Relaxed point defects in NiGa (Pm-3m)

Each is one defect in a periodic cell, named by the atoms that it adds and removes. Nearby atoms may have rearranged, and its site needn't be the most stable one. Unless it was free, the lattice is the bulk crystal's, which may come from another functional.

One interstitial H atom (Ga4HNi4), relaxed in r2SCAN with the lattice free:
9
Lattice="-2.9222 -2.9222 -2.9093 -2.9222 -2.9222 2.9093 -2.9222 2.9222 2.9093" pbc="T T T"
Ga -4.396 -4.394 -1.439
H -2.918 -2.915 -1.439
Ni -5.84 -2.915 0.016
Ni -2.918 0.007 0.016
Ni -2.918 -2.915 0.112
Ga -7.319 -4.359 1.47
Ga -4.361 -4.359 1.47
Ga -4.361 -1.472 1.47
Ni -2.918 -2.915 2.828
